Relaxed structures from a DFT study of an adlayer of CH2CHCH2 on Si-terminated PtSi(011) (axes b < a < c)

They can include metastable forms and reference structures, such as a clean host or a free molecule. Learned potentials proposed many of the starting structures, and made any amorphous part.

A slab (C24H40Pt48Si48), relaxed in rev-vdW-DF2 with the first 48 atoms held:
160
Lattice="13.2958 0 0 -5.9615 11.8844 0 0 0 27.5" pbc="T T F"
Si 6.135 1.099 6
Si 12.101 1.52 6
Si 1.321 4.07 6
Si 7.286 4.491 6
Si -3.494 7.041 6
Si 2.472 7.462 6
Si 4.988 10.012 6
Si -2.342 10.433 6
Pt 3.877 0.831 6.859
Pt 8.06 2.352 6.859
Pt -0.938 3.802 6.859
Pt 3.245 5.323 6.859
Pt 7.544 6.773 6.859
Pt -1.569 8.294 6.859
Pt 2.729 9.744 6.859
Pt 6.912 11.265 6.859
Pt 10.164 0.376 7.21
Pt 1.167 1.826 7.21
Pt 5.35 3.347 7.21
Pt 9.648 4.797 7.21
Pt 0.535 6.318 7.21
Pt 4.834 7.768 7.21
Pt -4.279 9.289 7.21
Pt 0.019 10.739 7.21
Si 7.906 0.108 8.069
Si 10.422 2.658 8.069
Si 3.091 3.079 8.069
Si 5.607 5.629 8.069
Si -1.723 6.051 8.069
Si 0.793 8.601 8.069
Si 6.758 9.022 8.069
Si -4.021 11.572 8.069
Si 4.608 0.151 9.099
Si 7.124 2.701 9.099
Si -0.206 3.122 9.099
Si 2.31 5.672 9.099
Si 8.275 6.093 9.099
Si -2.505 8.643 9.099
Si 3.461 9.065 9.099
Si 5.977 11.615 9.099
Pt 0.567 0.984 9.958
Pt 4.866 2.433 9.958
Pt 9.049 3.955 9.958
Pt 0.051 5.405 9.958
Pt 4.234 6.926 9.958
Pt 8.533 8.376 9.958
Pt -0.58 9.897 9.958
Pt 3.719 11.347 9.958
Pt 6.937 0.471 10.263
Pt 11.18 1.955 10.262
Pt 2.123 3.442 10.263
Pt 6.365 4.926 10.263
Pt -2.691 6.413 10.263
Pt 1.551 7.897 10.262
Pt 5.79 9.384 10.263
Pt -3.263 10.869 10.263
Si 2.85 1.295 11.08
Si 8.935 1.642 11.08
Si -1.965 4.266 11.08
Si 4.121 4.613 11.08
Si 6.517 7.237 11.08
Si -0.694 7.585 11.08
Si 1.702 10.209 11.08
Si 7.788 10.556 11.08
Si -0.446 1.182 12.297
Si 5.497 1.617 12.297
Si 8.035 4.153 12.297
Si 0.683 4.588 12.297
Si 3.221 7.124 12.297
Si 9.165 7.559 12.297
Si -1.594 10.095 12.297
Si 4.35 10.53 12.297
Pt 10.504 0.951 13.046
Pt 1.529 2.388 13.047
Pt 5.69 3.922 13.046
Pt 10.01 5.358 13.046
Pt 0.875 6.893 13.046
Pt 5.196 8.33 13.046
Pt -3.939 9.864 13.046
Pt 0.381 11.301 13.046
Pt 3.55 0.392 13.164
Pt 7.814 1.863 13.164
Pt -1.265 3.363 13.164
Pt 3 4.834 13.164
Pt 7.217 6.334 13.164
Pt -1.815 7.805 13.164
Pt 2.402 9.305 13.164
Pt 6.667 10.777 13.164
Si 1.28 0.137 14.124
Si 3.789 2.691 14.124
Si 9.761 3.108 14.124
Si -1.025 5.662 14.124
Si 4.947 6.079 14.124
Si 7.457 8.633 14.124
Si 0.132 9.05 14.124
Si 2.642 11.604 14.124
C 0.994 0.409 15.997
H 5.51 0.815 15.954
H 12.128 0.839 15.952
C 4.161 2.558 15.998
C 9.475 3.381 15.997
H 0.688 3.778 15.953
H 7.309 3.794 15.954
C -0.653 5.528 15.997
C 4.661 6.352 15.997
H 2.499 6.781 15.952
H 9.177 6.757 15.954
C 7.829 8.501 15.998
C -0.154 9.323 15.997
H -2.32 9.735 15.954
H 4.354 9.72 15.953
C 3.014 11.47 15.997
H 9.745 0.364 16.158
H 1.351 1.443 16.161
H 4.927 3.339 16.16
H 9.825 4.418 16.158
H 0.116 6.306 16.158
H 5.018 7.385 16.161
H 8.595 9.281 16.159
H 0.195 10.36 16.158
C 12.89 0.262 16.491
C 4.654 1.24 16.493
H 10.173 2.723 16.542
H 3.258 2.882 16.542
C 8.077 3.225 16.494
C -0.164 4.209 16.494
H 5.354 5.687 16.542
H -1.555 5.857 16.542
C 3.261 6.204 16.491
C 8.321 7.182 16.493
H 0.545 8.665 16.542
H 6.925 8.825 16.542
C -1.552 9.167 16.494
C 3.503 10.151 16.494
H -4.275 11.629 16.542
H 2.113 11.799 16.542
C 4.142 0.586 17.542
C 7.727 2.477 17.547
C -0.675 3.562 17.547
C 2.904 5.454 17.539
C 7.809 6.529 17.542
C -1.901 8.419 17.547
C 2.992 9.504 17.547
C 6.571 11.395 17.539
H 6.692 2.403 17.883
H -0.277 2.603 17.883
H 1.868 5.386 17.873
H 8.21 5.572 17.876
H -2.936 8.345 17.883
H 3.39 8.545 17.883
H 5.535 11.328 17.872
H -1.418 11.513 17.875
H 3.297 0.992 18.106
H 8.472 1.911 18.112
H -1.516 3.974 18.113
H 3.644 4.878 18.103
H 6.964 6.935 18.106
H -1.156 7.853 18.112
H 2.152 9.916 18.113
H 7.31 10.82 18.102

A slab (C24H40Pt48Si48), relaxed in rev-vdW-DF2 with the first 48 atoms held:
160
Lattice="13.2958 0 0 -5.9615 11.8844 0 0 0 27.5" pbc="T T F"
Si 6.135 1.099 6
Si 12.101 1.52 6
Si 1.321 4.07 6
Si 7.286 4.491 6
Si -3.494 7.041 6
Si 2.472 7.462 6
Si 4.988 10.012 6
Si -2.342 10.433 6
Pt 3.877 0.831 6.859
Pt 8.06 2.352 6.859
Pt -0.938 3.802 6.859
Pt 3.245 5.323 6.859
Pt 7.544 6.773 6.859
Pt -1.569 8.294 6.859
Pt 2.729 9.744 6.859
Pt 6.912 11.265 6.859
Pt 10.164 0.376 7.21
Pt 1.167 1.826 7.21
Pt 5.35 3.347 7.21
Pt 9.648 4.797 7.21
Pt 0.535 6.318 7.21
Pt 4.834 7.768 7.21
Pt -4.279 9.289 7.21
Pt 0.019 10.739 7.21
Si 7.906 0.108 8.069
Si 10.422 2.658 8.069
Si 3.091 3.079 8.069
Si 5.607 5.629 8.069
Si -1.723 6.051 8.069
Si 0.793 8.601 8.069
Si 6.758 9.022 8.069
Si -4.021 11.572 8.069
Si 4.608 0.151 9.099
Si 7.124 2.701 9.099
Si -0.206 3.122 9.099
Si 2.31 5.672 9.099
Si 8.275 6.093 9.099
Si -2.505 8.643 9.099
Si 3.461 9.065 9.099
Si 5.977 11.615 9.099
Pt 0.567 0.984 9.958
Pt 4.866 2.433 9.958
Pt 9.049 3.955 9.958
Pt 0.051 5.405 9.958
Pt 4.234 6.926 9.958
Pt 8.533 8.376 9.958
Pt -0.58 9.897 9.958
Pt 3.719 11.347 9.958
Pt 6.938 0.471 10.263
Pt 11.18 1.956 10.262
Pt 2.123 3.442 10.263
Pt 6.365 4.927 10.262
Pt -2.691 6.413 10.263
Pt 1.551 7.898 10.262
Pt 5.791 9.384 10.263
Pt -3.263 10.869 10.263
Si 2.85 1.295 11.08
Si 8.935 1.643 11.08
Si -1.964 4.266 11.08
Si 4.121 4.614 11.08
Si 6.518 7.237 11.08
Si -0.693 7.585 11.08
Si 1.703 10.209 11.08
Si 7.788 10.556 11.08
Si -0.445 1.183 12.297
Si 5.499 1.617 12.296
Si 8.037 4.154 12.297
Si 0.685 4.588 12.296
Si 3.223 7.125 12.297
Si 9.166 7.56 12.297
Si -1.592 10.096 12.297
Si 4.352 10.531 12.296
Pt 10.505 0.952 13.045
Pt 1.53 2.388 13.046
Pt 5.691 3.923 13.046
Pt 10.012 5.359 13.045
Pt 0.877 6.894 13.045
Pt 5.198 8.33 13.046
Pt -3.938 9.865 13.046
Pt 0.383 11.301 13.045
Pt 3.552 0.393 13.164
Pt 7.815 1.864 13.164
Pt -1.263 3.364 13.164
Pt 3.001 4.836 13.165
Pt 7.219 6.335 13.164
Pt -1.813 7.807 13.165
Pt 2.405 9.306 13.164
Pt 6.668 10.778 13.165
Si 1.283 0.138 14.125
Si 3.79 2.693 14.125
Si 9.764 3.108 14.124
Si -1.024 5.663 14.124
Si 4.951 6.08 14.125
Si 7.458 8.635 14.125
Si 0.135 9.051 14.124
Si 2.644 11.605 14.124
H 5.533 0.833 15.945
H 9.207 6.78 15.943
H 4.366 9.727 15.949
C 1.002 0.411 15.998
H 12.137 0.849 15.955
C 4.163 2.561 15.998
C 9.48 3.384 15.997
H 0.687 3.777 15.954
H 7.31 3.776 15.96
C -0.648 5.532 15.997
C 4.668 6.352 15.998
H 2.508 6.791 15.952
C 7.831 8.502 15.998
C -0.146 9.326 15.998
H -2.315 9.725 15.962
C 3.02 11.473 15.996
H 9.748 0.369 16.155
H 1.363 1.444 16.161
H 4.92 3.35 16.162
H 9.821 4.424 16.153
H 0.124 6.308 16.154
H 5.03 7.384 16.162
H 8.585 9.294 16.163
H 0.199 10.366 16.154
C 12.898 0.269 16.494
C 4.673 1.246 16.487
H 10.186 2.734 16.542
H 3.257 2.872 16.545
C 8.085 3.217 16.5
C -0.162 4.212 16.496
H 5.358 5.684 16.543
H -1.548 5.864 16.544
C 3.267 6.211 16.491
C 8.345 7.189 16.485
H 0.559 8.674 16.542
H 6.923 8.809 16.545
C -1.541 9.164 16.501
C 3.514 10.155 16.492
H -4.268 11.629 16.543
H 2.119 11.798 16.544
C 4.17 0.584 17.535
C 2.906 5.462 17.539
C 7.843 6.521 17.53
C 3.009 9.507 17.547
C 6.578 11.405 17.543
C 7.747 2.471 17.557
C -0.672 3.57 17.552
C -1.88 8.419 17.559
H 6.714 2.389 17.898
H -0.276 2.612 17.89
H 1.869 5.399 17.872
H 8.26 5.568 17.858
H -2.913 8.34 17.9
H 3.411 8.55 17.882
H 5.542 11.341 17.877
H -1.378 11.515 17.866
H 3.322 0.978 18.101
H 8.5 1.914 18.122
H -1.51 3.986 18.119
H 3.642 4.883 18.104
H 6.993 6.91 18.096
H -1.129 7.86 18.123
H 2.168 9.916 18.114
H 7.316 10.827 18.106

A slab (C24H40Pt48Si48), relaxed in rev-vdW-DF2 with the first 48 atoms held:
160
Lattice="13.2958 0 0 -5.9615 11.8844 0 0 0 27.5" pbc="T T F"
Si 6.135 1.099 6
Si 12.101 1.52 6
Si 1.321 4.07 6
Si 7.286 4.491 6
Si -3.494 7.041 6
Si 2.472 7.462 6
Si 4.988 10.012 6
Si -2.342 10.433 6
Pt 3.877 0.831 6.859
Pt 8.06 2.352 6.859
Pt -0.938 3.802 6.859
Pt 3.245 5.323 6.859
Pt 7.544 6.773 6.859
Pt -1.569 8.294 6.859
Pt 2.729 9.744 6.859
Pt 6.912 11.265 6.859
Pt 10.164 0.376 7.21
Pt 1.167 1.826 7.21
Pt 5.35 3.347 7.21
Pt 9.648 4.797 7.21
Pt 0.535 6.318 7.21
Pt 4.834 7.768 7.21
Pt -4.279 9.289 7.21
Pt 0.019 10.739 7.21
Si 7.906 0.108 8.069
Si 10.422 2.658 8.069
Si 3.091 3.079 8.069
Si 5.607 5.629 8.069
Si -1.723 6.051 8.069
Si 0.793 8.601 8.069
Si 6.758 9.022 8.069
Si -4.021 11.572 8.069
Si 4.608 0.151 9.099
Si 7.124 2.701 9.099
Si -0.206 3.122 9.099
Si 2.31 5.672 9.099
Si 8.275 6.093 9.099
Si -2.505 8.643 9.099
Si 3.461 9.065 9.099
Si 5.977 11.615 9.099
Pt 0.567 0.984 9.958
Pt 4.866 2.433 9.958
Pt 9.049 3.955 9.958
Pt 0.051 5.405 9.958
Pt 4.234 6.926 9.958
Pt 8.533 8.376 9.958
Pt -0.58 9.897 9.958
Pt 3.719 11.347 9.958
Pt 6.938 0.471 10.263
Pt 11.18 1.955 10.262
Pt 2.123 3.442 10.263
Pt 6.365 4.927 10.262
Pt -2.691 6.413 10.263
Pt 1.551 7.898 10.262
Pt 5.79 9.384 10.263
Pt -3.263 10.869 10.262
Si 2.85 1.295 11.08
Si 8.935 1.643 11.08
Si -1.964 4.266 11.08
Si 4.121 4.614 11.08
Si 6.518 7.237 11.08
Si -0.693 7.585 11.08
Si 1.703 10.209 11.08
Si 7.788 10.556 11.08
Si -0.444 1.182 12.297
Si 5.499 1.617 12.296
Si 8.037 4.154 12.297
Si 0.685 4.588 12.296
Si 3.223 7.125 12.297
Si 9.167 7.559 12.296
Si -1.591 10.096 12.297
Si 4.352 10.53 12.296
Pt 10.506 0.952 13.046
Pt 1.531 2.388 13.045
Pt 5.691 3.922 13.045
Pt 10.012 5.359 13.046
Pt 0.877 6.894 13.046
Pt 5.198 8.33 13.046
Pt -3.937 9.865 13.045
Pt 0.384 11.301 13.046
Pt 3.552 0.393 13.164
Pt 7.816 1.864 13.164
Pt -1.262 3.364 13.164
Pt 3.002 4.835 13.165
Pt 7.22 6.334 13.163
Pt -1.813 7.806 13.165
Pt 2.405 9.306 13.164
Pt 6.669 10.777 13.165
Si 1.283 0.137 14.125
Si 3.791 2.692 14.124
Si 9.765 3.108 14.124
Si -1.023 5.663 14.124
Si 4.951 6.079 14.124
Si 7.459 8.634 14.124
Si 0.137 9.05 14.125
Si 2.644 11.606 14.124
H 5.527 0.825 15.946
H 0.714 3.797 15.944
H 9.198 6.766 15.943
H 4.389 9.748 15.947
C 1.003 0.412 15.998
H 12.128 0.802 15.965
C 4.165 2.559 15.997
C 9.483 3.382 15.998
H 7.316 3.789 15.958
C -0.649 5.529 15.997
C 4.669 6.354 15.998
H 2.504 6.769 15.957
C 7.836 8.499 15.996
C -0.144 9.325 15.998
H -2.31 9.736 15.96
C 3.018 11.474 15.997
H 9.735 0.38 16.161
H 1.343 1.453 16.154
H 4.925 3.346 16.16
H 9.83 4.42 16.156
H 0.11 6.316 16.161
H 5.02 7.39 16.157
H 8.596 9.286 16.159
H 0.205 10.362 16.157
C 12.905 0.244 16.503
C 4.67 1.244 16.489
H 10.183 2.726 16.542
H 3.26 2.875 16.544
C 8.086 3.224 16.498
C -0.144 4.213 16.486
H 5.368 5.695 16.543
H -1.554 5.843 16.545
C 3.271 6.2 16.497
C 8.341 7.183 16.486
H 0.556 8.668 16.543
H 6.932 8.814 16.545
C -1.541 9.168 16.499
C 3.529 10.161 16.488
H -4.251 11.647 16.542
H 2.111 11.785 16.544
C 4.167 0.587 17.54
C -0.648 3.552 17.535
C 7.838 6.524 17.535
C 3.028 9.5 17.537
C 7.74 2.477 17.552
C 2.922 5.453 17.55
C -1.888 8.421 17.552
C 6.607 11.381 17.56
H 6.706 2.401 17.89
H -0.238 2.597 17.865
H 1.888 5.38 17.887
H 8.248 5.569 17.867
H -2.922 8.346 17.89
H 3.442 8.547 17.87
H 5.575 11.297 17.902
H -1.385 11.517 17.872
H 3.322 0.987 18.107
H 8.488 1.913 18.117
H -1.495 3.949 18.102
H 3.668 4.885 18.115
H 6.992 6.922 18.103
H -1.141 7.854 18.116
H 2.179 9.894 18.104
H 7.362 10.823 18.123

A slab (C24H40Pt48Si48), relaxed in rev-vdW-DF2 with the first 48 atoms held:
160
Lattice="13.2958 0 0 -5.9615 11.8844 0 0 0 27.5" pbc="T T F"
Si 6.135 1.099 6
Si 12.101 1.52 6
Si 1.321 4.07 6
Si 7.286 4.491 6
Si -3.494 7.041 6
Si 2.472 7.462 6
Si 4.988 10.012 6
Si -2.342 10.433 6
Pt 3.877 0.831 6.859
Pt 8.06 2.352 6.859
Pt -0.938 3.802 6.859
Pt 3.245 5.323 6.859
Pt 7.544 6.773 6.859
Pt -1.569 8.294 6.859
Pt 2.729 9.744 6.859
Pt 6.912 11.265 6.859
Pt 10.164 0.376 7.21
Pt 1.167 1.826 7.21
Pt 5.35 3.347 7.21
Pt 9.648 4.797 7.21
Pt 0.535 6.318 7.21
Pt 4.834 7.768 7.21
Pt -4.279 9.289 7.21
Pt 0.019 10.739 7.21
Si 7.906 0.108 8.069
Si 10.422 2.658 8.069
Si 3.091 3.079 8.069
Si 5.607 5.629 8.069
Si -1.723 6.051 8.069
Si 0.793 8.601 8.069
Si 6.758 9.022 8.069
Si -4.021 11.572 8.069
Si 4.608 0.151 9.099
Si 7.124 2.701 9.099
Si -0.206 3.122 9.099
Si 2.31 5.672 9.099
Si 8.275 6.093 9.099
Si -2.505 8.643 9.099
Si 3.461 9.065 9.099
Si 5.977 11.615 9.099
Pt 0.567 0.984 9.958
Pt 4.866 2.433 9.958
Pt 9.049 3.955 9.958
Pt 0.051 5.405 9.958
Pt 4.234 6.926 9.958
Pt 8.533 8.376 9.958
Pt -0.58 9.897 9.958
Pt 3.719 11.347 9.958
Pt 6.937 0.47 10.262
Pt 11.181 1.955 10.264
Pt 2.125 3.442 10.258
Pt 6.367 4.925 10.26
Pt -2.692 6.415 10.263
Pt 1.55 7.899 10.263
Pt 5.79 9.386 10.268
Pt -3.265 10.868 10.27
Si 2.851 1.293 11.082
Si 8.936 1.643 11.077
Si -1.966 4.268 11.076
Si 4.122 4.614 11.072
Si 6.515 7.239 11.076
Si -0.694 7.586 11.082
Si 1.702 10.209 11.084
Si 7.79 10.553 11.092
Si -0.443 1.178 12.295
Si 5.495 1.612 12.296
Si 8.032 4.153 12.296
Si 0.679 4.589 12.291
Si 3.215 7.126 12.293
Si 9.16 7.564 12.3
Si -1.598 10.096 12.3
Si 4.359 10.529 12.297
Pt 10.507 0.95 13.047
Pt 1.534 2.39 13.03
Pt 5.682 3.922 13.04
Pt 10.005 5.361 13.041
Pt 0.871 6.894 13.044
Pt 0.383 11.297 13.048
Pt 5.189 8.329 13.058
Pt -3.943 9.864 13.076
Pt 3.547 0.389 13.171
Pt 7.811 1.865 13.156
Pt -1.265 3.36 13.156
Pt 2.995 4.834 13.15
Pt 7.204 6.33 13.156
Pt -1.817 7.808 13.167
Pt 2.409 9.308 13.169
Pt 6.671 10.777 13.182
Si 1.278 0.153 14.144
Si 3.793 2.689 14.12
Si 9.766 3.105 14.121
Si -1.034 5.658 14.118
Si 4.923 6.089 14.124
Si 7.447 8.617 14.127
Si 0.141 9.045 14.129
Si 2.651 11.606 14.116
H 5.531 0.797 15.893
H -0.112 1.14 15.921
H 0.726 3.81 15.922
H 7.34 3.845 15.938
H 9.076 6.621 15.948
H -2.304 9.706 15.944
H 5.072 10.811 15.921
C 0.888 0.674 15.95
C 4.203 2.557 15.992
C 9.495 3.39 15.997
C -0.657 5.529 15.987
C 4.623 6.252 16.007
C 7.822 8.434 15.991
C -0.139 9.315 16.007
C 2.991 11.55 15.99
H 1.618 1.491 16.103
H 4.98 3.331 16.134
H 2.807 4.993 16.118
H 0.09 6.329 16.135
H 9.158 0.728 16.209
H 9.869 4.419 16.151
H 8.628 9.171 16.15
H 0.188 10.359 16.162
H 4.909 7.273 16.307
H 5.384 5.573 16.441
C 4.707 1.235 16.47
H 10.181 2.722 16.545
C 8.092 3.273 16.494
C -0.118 4.23 16.485
H -1.563 5.83 16.54
C 3.264 5.903 16.523
C 8.254 7.099 16.495
H 6.946 8.809 16.547
C -1.539 9.144 16.494
C 4.125 10.709 16.467
H 2.058 11.298 16.522
H 3.324 2.875 16.58
H 0.569 8.663 16.55
C -4.961 11.578 17.065
H -3.998 11.064 17.16
C 2.59 6.593 17.448
C -1.899 8.389 17.538
C 4.059 9.89 17.521
C 4.243 0.601 17.552
C 7.72 2.552 17.558
C -0.58 3.574 17.556
C 7.736 6.498 17.573
H 1.623 6.244 17.815
H 6.682 2.505 17.886
H -0.133 2.637 17.892
H 8.099 5.532 17.923
H 2.993 7.508 17.883
H -2.94 8.305 17.855
H 4.927 9.323 17.863
H -1.31 11.528 17.878
H 6.407 11.839 17.919
C 7.376 11.338 17.965
H 8.447 1.979 18.14
H -1.418 3.963 18.141
H 6.923 6.957 18.142
H -1.16 7.825 18.114
H 3.134 9.775 18.093
H 3.433 1.022 18.154
H 7.527 10.624 18.777

A slab (C30H50Pt48Si48), relaxed in rev-vdW-DF2 with the first 48 atoms held:
176
Lattice="13.2958 0 0 -5.9615 11.8844 0 0 0 27.5" pbc="T T F"
Si 6.135 1.099 6
Si 12.101 1.52 6
Si 1.321 4.07 6
Si 7.286 4.491 6
Si -3.494 7.041 6
Si 2.472 7.462 6
Si 4.988 10.012 6
Si -2.342 10.433 6
Pt 3.877 0.831 6.859
Pt 8.06 2.352 6.859
Pt -0.938 3.802 6.859
Pt 3.245 5.323 6.859
Pt 7.544 6.773 6.859
Pt -1.569 8.294 6.859
Pt 2.729 9.744 6.859
Pt 6.912 11.265 6.859
Pt 10.164 0.376 7.21
Pt 1.167 1.826 7.21
Pt 5.35 3.347 7.21
Pt 9.648 4.797 7.21
Pt 0.535 6.318 7.21
Pt 4.834 7.768 7.21
Pt -4.279 9.289 7.21
Pt 0.019 10.739 7.21
Si 7.906 0.108 8.069
Si 10.422 2.658 8.069
Si 3.091 3.079 8.069
Si 5.607 5.629 8.069
Si -1.723 6.051 8.069
Si 0.793 8.601 8.069
Si 6.758 9.022 8.069
Si -4.021 11.572 8.069
Si 4.608 0.151 9.099
Si 7.124 2.701 9.099
Si -0.206 3.122 9.099
Si 2.31 5.672 9.099
Si 8.275 6.093 9.099
Si -2.505 8.643 9.099
Si 3.461 9.065 9.099
Si 5.977 11.615 9.099
Pt 0.567 0.984 9.958
Pt 4.866 2.433 9.958
Pt 9.049 3.955 9.958
Pt 0.051 5.405 9.958
Pt 4.234 6.926 9.958
Pt 8.533 8.376 9.958
Pt -0.58 9.897 9.958
Pt 3.719 11.347 9.958
Pt -2.679 6.391 10.231
Pt 5.782 9.394 10.247
Pt 6.956 0.449 10.253
Pt 11.185 1.961 10.263
Pt 2.115 3.453 10.251
Pt 6.353 4.93 10.267
Pt 1.558 7.899 10.28
Pt -3.27 10.873 10.259
Si -0.7 7.588 11.045
Si 2.84 1.309 11.061
Si 8.926 1.65 11.06
Si 4.101 4.629 11.091
Si 6.503 7.249 11.066
Si 7.774 10.571 11.076
Si -1.938 4.243 11.17
Si 1.728 10.186 11.188
Si 8.002 4.179 12.238
Si -1.593 10.147 12.245
Si -0.489 1.227 12.302
Si 5.482 1.637 12.281
Si 3.16 7.159 12.305
Si 9.127 7.594 12.273
Si 4.304 10.528 12.341
Si 0.623 4.587 12.36
Pt 10.46 0.981 12.981
Pt 1.513 2.4 13.002
Pt 5.668 3.932 13.042
Pt 9.981 5.416 12.968
Pt 0.795 6.915 13.025
Pt 5.179 8.328 12.989
Pt -3.95 9.885 13.039
Pt 0.389 11.35 13.019
Pt 3.549 0.406 13.125
Pt 7.791 1.897 13.142
Pt 7.206 6.345 13.143
Pt -1.861 7.863 13.092
Pt 2.96 4.864 13.168
Pt 6.641 10.803 13.151
Pt -1.329 3.423 13.475
Pt 2.376 9.341 13.48
Si 1.311 0.133 14.117
Si 3.76 2.722 14.124
Si 9.624 3.233 14.115
Si 4.972 6.054 14.141
Si 7.441 8.664 14.104
Si 0.03 9.169 14.118
Si -1.108 5.759 14.167
Si 2.672 11.683 14.191
H -0.649 1.599 15.146
H 2.879 7.412 15.13
H 8.212 4.579 15.426
C 2.97 8.464 15.437
C -0.776 2.635 15.475
H 4.032 8.721 15.524
H -1.81 9.704 15.525
H 5.11 10.621 15.579
H 0.202 3.085 15.689
C 8.912 3.812 15.814
C -0.754 9.569 15.834
H 9.046 6.729 15.852
H -0.284 11.715 15.908
C 1.091 0.175 16.019
C 3.962 2.319 15.985
H 1.204 5.947 16.046
C 7.585 8.379 15.985
C 3.163 11.64 16.017
H 3.696 1.246 16.052
C -1.03 5.924 16.051
C 4.748 6.004 16.05
H 7.362 2.3 16.18
H 3.784 5.48 16.191
H 6.661 7.813 16.201
H 7.381 11.736 16.183
H 5.025 2.38 16.273
H -1.572 6.865 16.254
C 4.554 11.175 16.347
H 1.141 1.21 16.387
H 6.088 4.287 16.42
H 9.694 4.342 16.378
H -3.701 10.206 16.363
H 8.947 0.747 16.457
H -1.645 5.123 16.495
H 4.613 7.012 16.464
C 8.761 7.59 16.468
H -0.732 8.697 16.504
H 7.498 9.341 16.517
C -0.288 10.806 16.522
H 2.433 10.967 16.503
H 10.706 2.08 16.562
H 2.096 3.369 16.578
C 11.661 2.6 16.666
C 8.146 2.883 16.684
C 0.326 5.944 16.704
C 2.294 8.597 16.739
C 5.819 5.281 16.789
H 1.223 8.41 16.767
C -3.933 11.188 16.787
C 3.098 3.094 16.932
C 5.127 11.379 17.538
C -3.855 7.841 17.593
C 0.079 10.882 17.803
H 6.125 11.003 17.776
C -1.272 3.016 17.89
C 6.437 5.755 17.874
H -3.033 7.197 17.912
C 2.928 8.761 17.911
C 8.311 2.747 18.005
C 0.512 5.979 18.027
H 4.005 8.926 17.968
C -3.398 11.529 17.964
H -0.313 3.504 18.066
C 3.455 3.438 18.173
H -4.109 8.68 18.243
H 10.576 0.046 18.331
H 6.198 6.74 18.285
H 0.382 11.831 18.252
H 2.365 0.616 18.423
H 7.203 5.174 18.389
H 9.078 3.31 18.544
H 1.515 6.03 18.453
H 0.091 10.004 18.454
H -2.728 10.852 18.496
H 7.688 2.069 18.591
H 4.444 3.202 18.572
H -0.33 5.977 18.725
H 11.381 2.852 18.758
H 2.771 3.982 18.827
H 2.379 8.743 18.855
